Relaxed structures from a DFT study of Na on Al's site in ScAl7N8 (Cm)

They can include metastable forms and reference structures, such as a clean host or a free molecule. Learned potentials proposed many of the starting structures, and made any amorphous part.

A periodic cell (Al27N32NaSc4, charge +2), relaxed in HSE06 with forces of up to 0.17 eV/Å left:
64
Lattice="-5.0116 6.3218 5.4805 5.0116 6.3218 -5.4805 -5.0257 6.3218 -5.484" pbc="T T T"
Al 0.056 11.053 -8.146
Al -2.49 9.472 -7.353
N -0.592 9.485 -7.339
Al -2.414 12.644 -7.289
N -0.519 12.645 -7.299
N 1.958 9.394 -5.487
Al -4.957 9.473 -5.5
N -2.965 9.452 -5.485
N -2.936 12.645 -5.475
Al -4.958 15.816 -5.501
N -2.967 15.837 -5.485
Sc -0.124 9.316 -5.404
Sc -5.01 12.644 -5.207
Al -2.854 7.802 -4.582
N -5.654 10.853 -4.554
Al -2.443 11.068 -4.561
N -0.553 11.073 -4.589
Al -2.443 14.221 -4.561
N -5.654 14.436 -4.554
Al 2.685 7.918 -4.532
N -5.437 8.017 -4.46
N -5.437 17.272 -4.46
N -0.864 5.692 -4.118
N -0.865 6.951 -4.117
Al -5.022 11.007 -2.811
N -3.086 11.047 -2.771
Al 0.065 11.053 -2.812
N -3.087 14.241 -2.771
Al -5.022 14.282 -2.812
N -3.033 4.757 -2.7
N 1.955 4.768 -2.742
Al -4.956 7.914 -2.665
N -3.033 7.888 -2.7
N 1.955 7.877 -2.742
Al 0.092 4.841 -2.476
Al 0.092 7.803 -2.476
N -5.67 12.645 -2.254
N -0.565 12.644 -2.135
Al -2.409 12.644 -1.961
N -0.533 3.17 -1.87
Al -7.502 9.495 -1.872
N -5.603 9.483 -1.859
N -0.534 9.475 -1.871
Al -7.503 12.644 -1.95
Al -2.472 3.135 -1.832
Al -2.473 9.509 -1.832
Al -2.479 6.323 -1.74
N -0.576 6.322 -1.628
Na -4.62 12.65 -0.405
N -8.155 12.645 -0.148
Sc -0.237 12.644 -0.11
Al -4.972 6.323 0.014
N -3.053 9.573 -0.007
N -2.501 12.644 -0.034
N -3.05 6.323 0.057
Sc -5.135 9.654 0.076
Al -2.502 4.675 0.912
N -5.565 7.895 0.891
Al -2.502 7.969 0.912
Al -2.327 11.049 0.948
Al -7.867 11.165 0.899
N -3.081 4.698 2.708
Al -4.947 7.914 2.669
N -3.081 7.947 2.708

A periodic cell (Al27N32NaSc4, charge +4), relaxed in DD-RSH-CAM:
64
Lattice="-5.0116 6.3218 5.4805 5.0116 6.3218 -5.4805 -5.0257 6.3218 -5.484" pbc="T T T"
Al 0.119 11.138 -8.205
N -0.765 9.571 -7.522
Al -2.428 12.613 -7.332
N -0.53 12.669 -7.324
Al -2.673 9.459 -7.17
Sc -0.069 9.43 -5.56
N -3.097 6.35 -5.489
Sc 4.941 6.347 -5.493
N 2.017 9.532 -5.51
Al -0.033 12.637 -5.475
Sc -5.042 12.717 -5.457
N -2.965 12.657 -5.481
Al -4.915 15.815 -5.541
N -3.011 15.847 -5.481
N -0.184 6.393 -5.395
N -3.086 9.464 -5.39
Al -5.012 9.561 -5.446
N -0.653 7.592 -4.693
Al -2.498 11.05 -4.573
Al -2.46 14.271 -4.625
Al -2.562 7.841 -4.53
N -5.6 8.042 -4.492
N -0.615 11.1 -4.527
N -5.505 17.288 -4.513
N -5.633 11.049 -4.446
N -5.726 14.416 -4.449
Al 2.704 8.399 -4.292
Al 0.048 4.835 -2.771
Al 0.016 7.84 -2.8
Al 0.04 11.056 -2.775
N -3.13 14.291 -2.779
N -3.026 4.748 -2.745
N 1.952 4.689 -2.732
Al -4.953 7.939 -2.698
N -3.058 7.928 -2.712
N 1.922 7.896 -2.738
Al -5.021 11.065 -2.659
N -3.111 11.063 -2.703
Al -5.041 14.276 -2.685
Al -2.378 12.687 -2.387
N -0.638 12.658 -1.971
Al -2.412 3.198 -1.853
N -0.508 3.214 -1.866
Al -2.486 6.331 -1.857
N -0.596 6.34 -1.926
N -5.641 9.487 -1.91
N -0.508 9.456 -1.887
Al -7.522 9.531 -1.805
Al -2.416 9.473 -1.785
Al -7.527 12.662 -1.772
N -5.607 12.699 -1.53
N -3.091 6.281 -0.038
Sc -5.027 9.568 0.017
N -2.945 9.454 0.065
Na -3.18 11.89 0.422
N -5.623 11.465 0.78
Al -2.497 4.805 0.932
Al -2.598 7.776 0.883
Al -7.546 11.162 0.902
N -5.6 7.85 0.97
Al -1.884 10.012 1.559
N -3.07 4.773 2.75
Al -4.976 7.928 2.724
N -3.08 7.911 2.747

A periodic cell (Al27N32NaSc4, charge +2, net moment 2 μB), relaxed in DD-RSH-CAM:
64
Lattice="-5.0116 6.3218 5.4805 5.0116 6.3218 -5.4805 -5.0257 6.3218 -5.484" pbc="T T T"
Al 0.028 11.048 -8.098
Al -2.497 9.467 -7.332
N -0.603 9.464 -7.325
Al -2.425 12.643 -7.262
N -0.545 12.649 -7.276
N 1.98 9.386 -5.472
N -3.019 9.481 -5.482
N -2.958 12.654 -5.455
Al -4.977 15.797 -5.513
N -3.008 15.834 -5.479
Sc -0.112 9.285 -5.402
Sc -5.043 12.649 -5.238
N -5.68 10.867 -4.557
Al -2.449 11.073 -4.557
N -0.558 11.057 -4.594
Al -2.444 14.234 -4.557
N -5.67 14.433 -4.564
Al -3.186 7.869 -4.534
Al 2.71 7.921 -4.52
N -5.383 17.273 -4.453
N -5.329 8.02 -4.449
N -0.584 5.522 -4.271
N -0.569 6.775 -4.212
Al -5.04 11.021 -2.824
Al 0.064 11.044 -2.827
N -3.094 11.062 -2.76
N -3.093 14.24 -2.762
Al -5.036 14.28 -2.827
N -3.081 4.75 -2.666
N 1.979 4.766 -2.72
N -3.081 7.907 -2.665
N 1.979 7.885 -2.73
Al -4.989 7.937 -2.582
Al 0.101 4.824 -2.511
Al 0.11 7.786 -2.49
N -5.688 12.653 -2.284
N -0.544 12.64 -2.152
Al -2.375 12.653 -1.98
N -0.546 3.172 -1.877
Al -7.509 9.517 -1.851
N -0.537 9.455 -1.897
Al -7.499 12.656 -1.921
Al -2.484 3.142 -1.827
Al -2.493 6.328 -1.767
N -5.622 9.523 -1.839
Al -2.482 9.511 -1.828
N -0.591 6.31 -1.683
Na -4.508 12.624 -0.529
Sc -0.24 12.631 -0.136
N -8.123 12.666 -0.089
Al 0.032 3.198 -0.043
Al -4.984 6.334 0.031
N -3.058 6.331 0.048
N -3.031 9.594 0.002
N -2.422 12.658 -0.028
Sc -5.124 9.722 0.1
Al -2.521 4.691 0.921
N -5.569 7.925 0.896
Al -2.517 7.975 0.917
Al -8.027 11.142 0.945
Al -2.314 11.058 0.964
N -3.09 4.709 2.723
Al -4.948 7.921 2.66
N -3.089 7.953 2.72

A periodic cell (Al27N32NaSc4, charge -1, net moment 1 μB), relaxed in DD-RSH-CAM:
64
Lattice="-5.0116 6.3218 5.4805 5.0116 6.3218 -5.4805 -5.0257 6.3218 -5.484" pbc="T T T"
Al 0.024 11.043 -8.202
N -0.637 9.469 -7.418
Al -2.524 9.48 -7.338
Al -2.454 12.636 -7.302
N -0.547 12.641 -7.298
N 2.412 6.332 -5.48
Al -4.977 9.472 -5.462
N -3.037 9.491 -5.475
Sc 0.003 9.457 -5.515
N 2.054 9.452 -5.485
N -2.963 12.645 -5.478
Al -4.977 15.822 -5.468
N -3.057 15.798 -5.491
Sc -5.033 12.638 -5.436
Al -2.459 14.226 -4.554
N -5.615 14.356 -4.564
Al -2.636 7.875 -4.517
Al 2.641 7.918 -4.531
N -5.517 8.017 -4.453
N -5.616 10.931 -4.549
Al -2.463 11.076 -4.55
N -0.577 11.12 -4.545
N -5.548 17.268 -4.469
N -0.762 7.99 -4.292
Al -5.02 11.053 -2.783
Al 0.042 11.076 -2.776
Al -5.014 14.236 -2.804
N -3.104 4.731 -2.683
Al 0.012 4.733 -2.713
N 1.94 4.759 -2.719
Al -4.999 7.937 -2.687
N -3.113 7.915 -2.67
N 1.942 7.885 -2.729
N -3.079 11.053 -2.744
N -3.08 14.24 -2.747
Al 0.045 7.885 -2.62
N -5.642 12.653 -2.147
N -0.575 12.639 -2.03
N -0.612 6.315 -1.885
N -5.656 9.506 -1.926
Al -7.467 12.648 -1.87
Al -2.451 12.648 -1.873
Al -2.428 3.15 -1.839
N -0.52 3.122 -1.787
Al -2.507 6.317 -1.825
Al -7.526 9.496 -1.848
Al -2.454 9.5 -1.817
N -0.534 9.511 -1.826
Na -4.897 12.655 -0.058
Al -4.982 6.322 0.019
N -3.028 6.319 0.025
Sc -5.04 9.532 0.025
N -2.956 9.513 0.001
N -8.023 12.645 -0.018
Sc -0.147 12.64 -0.031
Al -2.459 4.709 0.936
N -5.595 7.807 0.949
Al -2.463 7.941 0.933
Al -7.507 11.079 0.955
Al -2.405 11.052 0.951
N -5.702 11.002 1.121
N -3.091 4.729 2.727
Al -4.977 7.895 2.707
N -3.09 7.918 2.729

A periodic cell (Al27N32NaSc4, charge -2), relaxed in DD-RSH-CAM:
64
Lattice="-5.0116 6.3218 5.4805 5.0116 6.3218 -5.4805 -5.0257 6.3218 -5.484" pbc="T T T"
Al 0.017 11.032 -8.186
N -0.65 9.464 -7.418
Al -2.526 9.476 -7.327
Al -2.464 12.641 -7.307
N -0.551 12.642 -7.297
Al -2.524 15.808 -7.328
N 2.388 6.319 -5.474
Al -4.98 9.465 -5.455
N -3.058 9.496 -5.482
Sc -0.021 9.451 -5.467
N 2.063 9.458 -5.473
Sc -5.039 12.642 -5.454
N -2.971 12.643 -5.48
Al -4.981 15.818 -5.455
N -3.059 15.788 -5.484
Al -2.497 7.894 -4.52
Al 2.606 7.909 -4.529
N -5.547 8.016 -4.454
N -5.614 10.937 -4.548
Al -2.464 11.069 -4.548
N -0.588 11.159 -4.523
Al -2.465 14.217 -4.547
N -5.614 14.346 -4.549
N -5.549 17.268 -4.456
N -0.701 8.031 -4.344
Al -5.017 11.051 -2.783
Al 0.027 11.072 -2.764
Al -5.019 14.234 -2.782
N -3.108 4.727 -2.674
Al 0.004 4.729 -2.707
N 1.932 4.754 -2.72
Al -4.993 7.93 -2.704
N -3.106 7.914 -2.674
Al 0.006 7.911 -2.708
N 1.934 7.886 -2.721
N -3.081 11.046 -2.738
N -3.082 14.237 -2.737
N -5.641 12.642 -2.14
N -0.581 12.642 -2.005
N -0.617 6.32 -1.9
N -5.66 9.499 -1.938
Al -7.464 12.642 -1.856
Al -2.462 12.642 -1.854
Al -2.435 3.149 -1.818
N -0.528 3.116 -1.782
Al -2.506 6.32 -1.83
Al -2.434 9.491 -1.817
N -0.526 9.524 -1.783
Al -4.989 6.32 0.024
N -3.031 6.32 0.027
Sc -5.033 9.512 0.015
N -2.949 9.503 0.007
N -8.011 12.642 -0.008
Na -4.952 12.642 -0.005
Sc -0.124 12.642 -0.011
Al -2.46 4.707 0.938
Al -2.46 7.933 0.94
N -5.601 7.803 0.957
Al -7.509 11.068 0.961
Al -2.408 11.052 0.952
N -5.713 10.932 1.136
N -3.095 4.728 2.733
Al -4.985 7.891 2.716
N -3.097 7.912 2.734

A periodic cell (Al27N32NaSc4, charge -1, net moment 1 μB), relaxed in DD-RSH-CAM:
64
Lattice="-5.0116 6.3218 5.4805 5.0116 6.3218 -5.4805 -5.0257 6.3218 -5.484" pbc="T T T"
Al 0.02 11.041 -8.18
N -0.651 9.469 -7.402
Al -2.533 9.486 -7.319
Al -2.46 12.642 -7.308
N -0.549 12.642 -7.289
Al -2.532 15.797 -7.319
N -2.997 6.32 -5.48
N 2.38 6.32 -5.475
Sc 4.878 6.32 -5.468
Al -4.984 9.472 -5.452
N -3.065 9.503 -5.474
Sc -0.012 9.47 -5.454
N 2.071 9.465 -5.469
N -2.966 12.642 -5.477
Al -4.984 15.812 -5.452
N -3.065 15.781 -5.474
Al -2.496 7.903 -4.514
Al 2.603 7.914 -4.525
N -5.616 10.968 -4.524
Al -2.46 11.071 -4.546
N -0.59 11.163 -4.508
Al -2.46 14.212 -4.546
N -5.616 14.316 -4.524
N -5.55 8.026 -4.448
N -0.693 8.022 -4.369
N -5.55 17.258 -4.448
Al -4.975 10.962 -2.8
Al 0.024 11.063 -2.756
Al -4.975 14.322 -2.8
N -3.106 4.725 -2.675
Al 0.007 4.736 -2.722
N 1.934 4.755 -2.721
Al -4.992 7.921 -2.699
N -3.106 7.915 -2.675
Al 0.007 7.904 -2.722
N 1.934 7.885 -2.72
N -3.078 11.052 -2.721
N -3.078 14.232 -2.721
N -5.694 12.642 -2.207
N -0.554 12.642 -1.988
N -0.622 6.32 -1.915
N -5.662 9.493 -1.921
N -0.523 3.128 -1.781
Al -2.426 3.161 -1.808
Al -2.508 6.32 -1.831
Al -2.426 9.479 -1.808
N -0.522 9.512 -1.781
Al -7.599 12.642 -1.838
Al -2.426 12.642 -1.847
Al -4.989 6.32 0.034
N -3.032 6.32 0.03
Sc 0 6.32 -0.001
Sc -5.023 9.492 0.026
N -2.941 9.497 0.011
Na -4.948 12.642 -0.023
Al -2.469 4.712 0.938
Al -2.469 7.928 0.937
N -5.602 7.799 0.973
Al -2.409 11.048 0.955
Al -7.507 11.059 0.966
N -5.705 10.94 1.112
N -3.093 4.729 2.738
Al -4.988 7.899 2.725
N -3.093 7.911 2.738

A periodic cell (Al27N32NaSc4, net moment 2 μB), relaxed in DD-RSH-CAM:
64
Lattice="-5.0116 6.3218 5.4805 5.0116 6.3218 -5.4805 -5.0257 6.3218 -5.484" pbc="T T T"
Al 0.025 11.048 -8.192
N -0.636 9.467 -7.399
Al -2.531 9.484 -7.326
Al -2.456 12.633 -7.302
N -0.549 12.637 -7.292
Al -2.522 15.807 -7.319
N 2.418 6.33 -5.478
Al -4.98 9.476 -5.46
N -3.042 9.498 -5.466
Sc 0.009 9.469 -5.496
N 2.059 9.46 -5.475
Sc -5.026 12.635 -5.466
N -2.964 12.643 -5.475
Al -4.982 15.811 -5.461
N -3.061 15.786 -5.482
Al -2.458 14.217 -4.551
Al -2.639 7.881 -4.511
Al 2.636 7.923 -4.522
N -5.618 10.955 -4.528
Al -2.463 11.081 -4.547
N -0.583 11.122 -4.526
N -5.618 14.322 -4.536
N -5.551 17.251 -4.456
N -5.521 8.028 -4.444
N -0.76 7.976 -4.315
Al -4.979 10.96 -2.804
Al 0.033 11.066 -2.765
Al -4.971 14.32 -2.818
N -3.103 4.726 -2.682
Al 0.01 4.74 -2.728
N 1.937 4.754 -2.717
Al -4.999 7.921 -2.68
N -3.114 7.914 -2.668
N 1.938 7.884 -2.726
N -3.08 11.051 -2.725
N -3.08 14.234 -2.725
Al 0.039 7.88 -2.633
N -5.69 12.645 -2.201
N -0.551 12.638 -2.009
N -0.623 6.314 -1.902
N -5.656 9.496 -1.914
Al -7.602 12.643 -1.851
Al -2.42 12.644 -1.865
N -0.52 3.132 -1.786
Al -2.422 3.16 -1.824
Al -2.514 6.315 -1.824
Al -2.447 9.484 -1.802
N -0.534 9.5 -1.817
Na -4.875 12.663 -0.069
Al -4.99 6.321 0.03
N -3.037 6.316 0.029
Sc -5.035 9.518 0.036
N -2.951 9.499 0.012
N -8.022 12.643 -0.014
Sc -0.161 12.637 -0.002
Al -2.469 4.717 0.939
Al -2.474 7.927 0.936
N -5.601 7.804 0.965
Al -2.409 11.042 0.959
Al -7.51 11.069 0.959
N -5.696 11.019 1.093
N -3.095 4.726 2.735
Al -4.985 7.902 2.717
N -3.093 7.914 2.738

A periodic cell (Al27N32NaSc4, charge +1, net moment 1 μB), relaxed in DD-RSH-CAM:
64
Lattice="-5.0116 6.3218 5.4805 5.0116 6.3218 -5.4805 -5.0257 6.3218 -5.484" pbc="T T T"
Al 0.039 11.046 -8.155
Al -2.498 9.467 -7.343
N -0.602 9.47 -7.344
Al -2.425 12.645 -7.282
N -0.531 12.645 -7.293
N -2.955 9.432 -5.462
N 1.959 9.402 -5.486
Al -4.95 9.453 -5.488
N -2.936 12.645 -5.461
Al -4.95 15.836 -5.488
N -2.955 15.858 -5.462
Sc -0.116 9.297 -5.411
Sc -5.019 12.645 -5.24
N -5.642 10.854 -4.564
Al -2.438 11.062 -4.55
N -0.554 11.067 -4.58
Al -2.438 14.227 -4.55
N -5.642 14.435 -4.564
Al -2.713 7.763 -4.544
Al 2.656 7.915 -4.529
N -5.493 8.019 -4.453
N -5.493 17.27 -4.453
N -0.818 5.612 -4.189
N -0.818 7.033 -4.189
Al -5.026 11.012 -2.821
N -3.088 11.05 -2.761
Al 0.059 11.054 -2.806
N -3.088 14.24 -2.761
Al -5.026 14.277 -2.821
N -3.072 4.751 -2.682
N 1.947 4.766 -2.724
Al -4.972 7.922 -2.675
N -3.072 7.894 -2.683
N 1.947 7.88 -2.724
Al 0.059 4.863 -2.545
Al 0.059 7.782 -2.545
N -5.676 12.644 -2.278
N -0.559 12.645 -2.116
N -0.531 3.176 -1.874
Al -7.51 9.5 -1.863
N -5.614 9.497 -1.863
N -0.531 9.47 -1.874
Al -7.502 12.645 -1.937
Al -2.402 12.645 -1.944
Al -2.472 3.144 -1.828
Al -2.486 6.323 -1.757
Al -2.472 9.502 -1.828
N -0.591 6.323 -1.653
Na -4.631 12.645 -0.412
N -8.152 12.645 -0.129
Sc -0.226 12.645 -0.081
Al -4.977 6.323 0.02
N -3.053 9.565 -0.006
N -2.508 12.644 -0.033
N -3.05 6.323 0.053
Sc -5.128 9.671 0.07
Al -2.495 4.676 0.914
N -5.566 7.901 0.9
Al -2.495 7.969 0.914
Al -7.724 11.204 0.937
Al -2.355 11.053 0.952
N -3.086 4.702 2.709
Al -4.952 7.914 2.674
N -3.086 7.943 2.709

A periodic cell (Al27N32NaSc4, charge +3, net moment 3 μB), relaxed in DD-RSH-CAM:
64
Lattice="-5.0116 6.3218 5.4805 5.0116 6.3218 -5.4805 -5.0257 6.3218 -5.484" pbc="T T T"
Al 0.024 11.044 -8.081
Al -2.502 9.466 -7.322
N -0.606 9.451 -7.304
Al -2.419 12.644 -7.272
N -0.541 12.645 -7.274
N 1.989 9.394 -5.466
Al -4.996 9.521 -5.515
N -3.023 9.479 -5.474
N -2.943 12.645 -5.462
Al -4.995 15.77 -5.513
N -3.022 15.813 -5.474
Sc -0.1 9.262 -5.365
Sc -5.013 12.645 -5.314
Al -2.444 11.069 -4.558
N -0.559 11.052 -4.579
Al -2.444 14.222 -4.558
Al -3.099 7.861 -4.531
Al 2.701 7.92 -4.514
N -5.67 10.909 -4.539
N -5.67 14.381 -4.539
N -5.369 8.043 -4.442
N -5.372 17.247 -4.442
N -0.563 5.68 -4.301
N -0.562 6.94 -4.298
Al -4.995 10.938 -2.841
Al 0.059 11.036 -2.815
Al -4.994 14.352 -2.841
N -3.085 4.742 -2.666
N 1.978 4.76 -2.726
N -3.085 7.905 -2.666
N 1.978 7.885 -2.727
N -3.091 11.062 -2.742
N -3.091 14.229 -2.742
Al -4.987 7.925 -2.599
Al 0.106 4.842 -2.532
Al 0.106 7.802 -2.53
N -5.74 12.645 -2.308
N -0.513 12.644 -2.128
Al -2.339 12.645 -1.97
N -0.543 3.193 -1.883
N -0.542 9.452 -1.884
Al -7.639 12.645 -1.894
Al -2.475 3.15 -1.818
Al -2.501 6.323 -1.775
Al -7.513 9.503 -1.841
N -5.618 9.518 -1.824
Al -2.475 9.496 -1.818
N -0.6 6.322 -1.728
Na -4.491 12.641 -0.604
N -8.129 12.646 -0.072
Sc -0.25 12.644 -0.097
Al -4.985 6.324 0.036
N -3.059 6.323 0.045
N -3.023 9.575 0.014
N -2.425 12.645 -0.028
Sc -5.112 9.707 0.116
Al -2.525 4.695 0.919
N -5.571 7.916 0.902
Al -2.525 7.952 0.919
Al -8.099 11.11 0.95
Al -2.311 11.048 0.967
N -3.089 4.703 2.726
Al -4.952 7.931 2.666
N -3.088 7.943 2.726

A periodic cell (Al27N32NaSc4, charge +2), relaxed in DD-RSH-CAM:
64
Lattice="-5.0116 6.3218 5.4805 5.0116 6.3218 -5.4805 -5.0257 6.3218 -5.484" pbc="T T T"
Al 0.052 11.051 -8.151
Al -2.493 9.472 -7.353
N -0.597 9.483 -7.345
Al -2.412 12.644 -7.286
N -0.521 12.645 -7.3
N -2.966 9.449 -5.483
N 1.964 9.395 -5.486
Al -4.963 9.473 -5.495
N -2.937 12.645 -5.473
Al -4.963 15.815 -5.496
N -2.968 15.839 -5.483
Sc -0.116 9.331 -5.414
Sc -5.009 12.644 -5.214
Al -2.849 7.801 -4.58
N -5.65 10.856 -4.552
Al -2.442 11.069 -4.56
N -0.556 11.079 -4.585
Al -2.442 14.221 -4.56
N -5.651 14.433 -4.553
Al 2.685 7.917 -4.532
N -5.442 8.019 -4.46
N -5.442 17.27 -4.461
N -0.855 5.699 -4.113
N -0.856 6.944 -4.112
Al -5.023 11.009 -2.813
N -3.086 11.048 -2.77
Al 0.064 11.055 -2.812
N -3.086 14.24 -2.769
Al -5.023 14.281 -2.814
N -3.041 4.755 -2.702
N 1.954 4.77 -2.74
Al -4.959 7.917 -2.67
N -3.041 7.89 -2.702
N 1.954 7.875 -2.74
Al 0.093 4.844 -2.474
Al 0.093 7.801 -2.474
N -5.672 12.645 -2.257
N -0.564 12.644 -2.13
Al -7.503 12.644 -1.951
Al -2.405 12.644 -1.96
N -0.534 3.172 -1.87
Al -7.505 9.495 -1.872
N -5.609 9.484 -1.865
N -0.534 9.473 -1.871
Al -2.471 3.138 -1.835
Al -2.471 9.507 -1.835
Al -2.485 6.323 -1.745
N -0.581 6.322 -1.631
Na -4.617 12.65 -0.413
N -8.153 12.644 -0.143
Sc -0.236 12.645 -0.104
Al -4.973 6.323 0.015
N -3.047 9.572 -0.006
N -2.5 12.644 -0.033
N -3.049 6.323 0.056
Sc -5.127 9.639 0.067
Al -2.496 4.677 0.915
N -5.568 7.89 0.895
Al -2.497 7.968 0.915
Al -2.326 11.05 0.949
Al -7.862 11.166 0.9
N -3.083 4.698 2.708
Al -4.948 7.912 2.668
N -3.083 7.947 2.708

A periodic cell (Al27N32NaSc4, charge +2), relaxed in HSE06:
64
Lattice="-5.0116 6.3218 5.4805 5.0116 6.3218 -5.4805 -5.0257 6.3218 -5.484" pbc="T T T"
Al 0.029 11.042 -8.065
Al -2.497 9.462 -7.33
N -0.602 9.458 -7.31
Al -2.424 12.645 -7.257
N -0.539 12.645 -7.265
N 1.969 9.372 -5.473
N -3.028 9.473 -5.488
N -2.962 12.644 -5.453
N -3.027 15.816 -5.487
Sc -0.124 9.212 -5.375
Sc -5.051 12.645 -5.201
N -5.689 10.845 -4.562
N -0.562 11.029 -4.601
Al -2.453 11.06 -4.561
Al -2.453 14.229 -4.561
N -5.689 14.444 -4.562
Al -3.187 7.861 -4.542
Al 2.707 7.914 -4.516
N -5.33 8.011 -4.452
N -5.33 17.278 -4.452
N -0.414 5.693 -4.216
N -0.414 6.954 -4.218
Al -5.046 11.002 -2.831
Al 0.058 11.034 -2.833
N -3.101 11.054 -2.762
N -3.1 14.236 -2.762
Al -5.046 14.287 -2.831
N -3.066 4.747 -2.67
N 1.99 4.765 -2.721
N -3.066 7.899 -2.67
N 1.99 7.881 -2.721
Al -4.983 7.926 -2.585
Al 0.102 4.855 -2.489
Al 0.102 7.792 -2.489
N -5.702 12.645 -2.336
N -0.544 12.645 -2.171
Al -2.374 12.645 -1.992
N -0.547 3.18 -1.889
N -0.547 9.466 -1.888
Al -7.503 12.645 -1.926
Al -2.484 3.135 -1.826
Al -2.485 6.323 -1.755
Al -7.509 9.506 -1.85
N -5.614 9.51 -1.83
Al -2.485 9.511 -1.826
N -0.593 6.323 -1.639
Na -4.524 12.638 -0.593
Sc -0.246 12.645 -0.158
Al 0.027 3.188 -0.057
Al 0.028 9.458 -0.056
N -8.102 12.645 -0.081
Al -4.991 6.322 0.044
N -3.043 9.596 0.008
N -2.418 12.645 -0.034
N -3.069 6.323 0.058
Sc -5.137 9.753 0.106
Al -2.531 4.676 0.92
N -5.573 7.936 0.88
Al -2.531 7.969 0.92
Al -8.198 11.107 0.939
Al -2.304 11.053 0.965
Al -4.953 7.933 2.647
N -3.096 4.698 2.724
N -3.095 7.948 2.724
